Relaxed structures: P63/mmc TiSe(10-10) on Cmcm KCuO2(010)

4 cells of TiSe(10-10) on 4 of KCuO2(010), with [1-210] along [10-1]; the film is strained by +1.9% and −1.1% in the plane and −0.1% along its normal. The learned potential PET-MAD placed the film on the substrate, for up to three pairs of terminations. DFT then relaxed up to 6 Å on each side of the interface, with the rest of the substrate held and the rest of the film rigid, and the same atoms of each slab alone.

The interface (32 Cu, 32 K, 64 O, 32 Se and 32 Ti atoms), relaxed in r2SCAN+rVV10:
192
Lattice="4.301 5.4063 0 -8.6021 10.8126 0 0 0 50.4" pbc="T T F"
K -2.145 6.758 7.51
K 2.156 6.758 7.51
K -6.446 12.165 7.51
K -2.145 12.165 7.51
O 0.006 0.027 8.425
O 0.005 2.677 8.427
O -4.295 5.434 8.425
O 0.006 5.434 8.425
O -4.296 8.083 8.427
O 0.005 8.083 8.427
O -4.295 10.84 8.425
O -4.296 13.489 8.427
Cu 0.002 4.055 9.607
Cu -4.299 9.462 9.607
Cu 0.003 9.462 9.607
Cu -4.299 14.868 9.607
Cu 0.002 1.351 9.678
Cu -4.299 6.758 9.678
Cu 0.002 6.758 9.678
Cu -4.299 12.164 9.678
O -0.002 2.732 10.858
O 0.001 5.377 10.859
O -4.303 8.139 10.858
O -0.002 8.139 10.858
O -4.3 10.783 10.859
O 0.001 10.783 10.859
O -4.303 13.545 10.858
O -4.3 16.189 10.859
K -2.145 4.053 11.944
K 2.156 4.053 11.944
K -6.446 9.459 11.944
K -2.145 9.459 11.944
K 0 1.352 13.109
K -4.301 6.758 13.109
K 0 6.758 13.109
K -4.301 12.164 13.109
O -2.151 5.432 14.2
O 2.151 5.432 14.2
O -2.15 8.084 14.2
O 2.151 8.084 14.2
O -6.452 10.838 14.2
O -2.151 10.838 14.2
O -6.452 13.49 14.2
O -2.151 13.49 14.2
Cu -2.151 4.055 15.393
Cu 2.151 4.055 15.393
Cu -6.452 9.461 15.393
Cu -2.151 9.461 15.393
Cu -2.151 6.758 15.453
Cu 2.151 6.758 15.453
Cu -6.452 12.164 15.453
Cu -2.151 12.164 15.453
O -2.151 2.729 16.646
O 2.151 2.729 16.646
O -2.151 5.381 16.646
O 2.151 5.381 16.646
O -6.452 8.135 16.646
O -2.151 8.135 16.646
O -6.452 10.787 16.646
O -2.151 10.787 16.646
K 0 4.055 17.737
K -4.301 9.461 17.737
K 0 9.461 17.737
K -4.301 14.867 17.737
K -2.151 6.758 18.905
K 2.151 6.758 18.905
K -6.452 12.164 18.905
K -2.151 12.164 18.905
O 0 0.025 19.995
O 0 2.678 19.995
O -4.301 5.432 19.995
O 0 5.432 19.995
O -4.301 8.084 19.995
O 0 8.084 19.995
O -4.301 10.838 19.995
O -4.301 13.49 19.995
Cu 0 1.352 21.248
Cu 0 4.055 21.189
Cu -4.301 6.758 21.248
Cu 0 6.758 21.248
Cu -4.301 9.461 21.189
Cu 0 9.461 21.189
Cu -4.301 12.164 21.248
Cu -4.301 14.867 21.189
O 0 2.729 22.442
O 0 5.381 22.442
O -4.301 8.135 22.442
O 0 8.135 22.442
O -4.301 10.787 22.442
O 0 10.787 22.442
O -4.301 13.541 22.442
O -4.301 16.193 22.442
K -2.151 4.055 23.532
K 2.151 4.055 23.532
K -6.452 9.461 23.532
K -2.151 9.461 23.532
K 0.002 1.349 24.692
K -4.289 6.758 24.691
K 0.006 6.759 24.694
K -4.293 12.166 24.699
O -2.147 5.439 25.782
O 2.147 5.434 25.791
O -2.139 8.081 25.789
O 2.167 8.076 25.783
O -2.131 10.839 25.79
O -6.443 10.85 25.779
O -6.461 13.492 25.791
O -2.136 13.48 25.779
Cu -2.138 4.055 26.959
Cu 2.128 4.056 26.973
Cu -2.147 6.758 27.038
Cu 2.16 6.758 27.039
Cu -6.434 9.462 26.951
Cu -2.124 9.46 26.97
Cu -6.46 12.168 27.038
Cu -2.122 12.163 27.038
O -2.119 2.734 28.209
O 2.116 2.734 28.223
O -2.158 5.375 28.209
O 2.138 5.38 28.223
O -6.422 8.144 28.204
O -2.136 8.137 28.22
O -6.445 10.781 28.202
O -2.105 10.783 28.221
K -4.289 9.486 29.132
K -4.287 14.859 29.114
K -0.03 4.116 29.2
K 0.037 9.395 29.175
Se -0.177 6.646 31.948
Se -2.327 3.945 32.027
Se -5.549 10.684 32.02
Se -3.428 13.419 32.02
Ti -2.436 6.248 33.226
Ti 2.089 7.05 33.222
Ti -3.227 11.172 33.248
Ti -0.007 4.426 33.273
Ti -5.452 8.391 33.272
Ti -0.371 8.867 33.261
Ti -7.829 10.309 33.259
Ti -5.735 12.932 33.264
Se 0.326 1.944 33.777
Se 2.528 4.602 33.781
Se -2.901 8.69 33.779
Se -0.688 11.348 33.774
Se -1.28 5.293 35.149
Se 0.898 7.985 35.131
Se -4.476 12.034 35.145
Se -6.657 9.353 35.154
Ti 1.183 5.588 35.826
Ti -1.554 7.704 35.819
Ti -6.938 11.758 35.815
Ti -2.018 12.361 35.812
Ti -0.971 2.899 35.871
Ti -3.723 4.959 35.876
Ti -4.212 9.636 35.878
Ti -4.798 14.425 35.878
Se 1.42 3.262 36.918
Se 3.571 5.964 36.912
Se -3.943 7.306 36.913
Se -1.811 10.023 36.915
Se -2.341 3.936 37.987
Se -0.19 6.639 37.987
Se -5.566 10.694 37.987
Se -3.416 13.397 37.987
Ti 0.043 4.295 38.986
Ti -2.574 6.279 38.985
Ti 2.193 6.998 38.986
Ti -5.333 8.35 38.986
Ti -0.423 8.982 38.985
Ti -7.95 10.333 38.985
Ti -3.183 11.053 38.986
Ti -5.799 13.036 38.985
Se 0.345 1.907 39.771
Se 2.496 4.611 39.771
Se -2.88 8.665 39.771
Se -0.73 11.368 39.771
Se -1.263 5.295 41.111
Se 0.887 7.998 41.111
Se -6.639 9.35 41.111
Se -4.489 12.053 41.111
Ti -0.832 2.807 41.689
Ti -3.838 5.08 41.688
Ti 1.318 5.511 41.689
Ti -1.687 7.783 41.688
Ti -4.058 9.565 41.689
Ti -7.064 11.838 41.688
Ti -1.908 12.268 41.689
Ti -4.913 14.541 41.688
Se 1.426 3.268 42.959
Se 3.576 5.971 42.959
Se -3.95 7.323 42.959
Se -1.8 10.026 42.959

The strained slab of P63/mmc TiSe(10-10) alone (32 Se and 32 Ti atoms), relaxed in r2SCAN+rVV10:
64
Lattice="4.301 5.4063 0 -8.6021 10.8126 0 0 0 24" pbc="T T F"
Se -2.345 3.939 6.529
Se -0.194 6.643 6.529
Se -5.571 10.697 6.529
Se -3.42 13.401 6.529
Ti -0.05 4.378 7.782
Ti -2.487 6.204 7.782
Ti 2.1 7.082 7.782
Ti -5.427 8.433 7.782
Ti -0.337 8.907 7.782
Ti -7.863 10.259 7.782
Ti -3.276 11.136 7.782
Ti -5.713 12.962 7.782
Se 0.343 1.912 8.306
Se 2.494 4.615 8.306
Se -2.882 8.67 8.306
Se -0.732 11.373 8.306
Se -1.273 5.285 9.675
Se 0.877 7.989 9.675
Se -6.649 9.34 9.675
Se -4.499 12.043 9.675
Ti -0.975 2.889 10.377
Ti -3.723 4.979 10.377
Ti 1.175 5.592 10.377
Ti -1.572 7.682 10.377
Ti -4.201 9.647 10.377
Ti -6.948 11.736 10.377
Ti -2.05 12.35 10.377
Ti -4.798 14.44 10.377
Se 1.415 3.258 11.441
Se 3.565 5.961 11.441
Se -3.962 7.313 11.441
Se -1.811 10.016 11.441
Se -2.346 3.937 12.51
Se -0.195 6.64 12.51
Se -5.572 10.695 12.51
Se -3.421 13.398 12.51
Ti 0.038 4.296 13.508
Ti -2.579 6.28 13.507
Ti 2.188 6.999 13.508
Ti -5.339 8.351 13.508
Ti -0.428 8.983 13.507
Ti -7.955 10.335 13.507
Ti -3.188 11.054 13.508
Ti -5.805 13.038 13.507
Se 0.34 1.908 14.294
Se 2.491 4.612 14.294
Se -2.885 8.666 14.294
Se -0.735 11.37 14.294
Se -1.268 5.296 15.633
Se 0.882 8 15.633
Se -6.645 9.351 15.633
Se -4.494 12.054 15.633
Ti -0.838 2.808 16.212
Ti -3.843 5.081 16.211
Ti 1.313 5.512 16.212
Ti -1.692 7.784 16.211
Ti -4.063 9.566 16.212
Ti -7.069 11.839 16.211
Ti -1.913 12.27 16.212
Ti -4.918 14.542 16.211
Se 1.421 3.269 17.482
Se 3.571 5.972 17.482
Se -3.956 7.324 17.482
Se -1.805 10.027 17.482
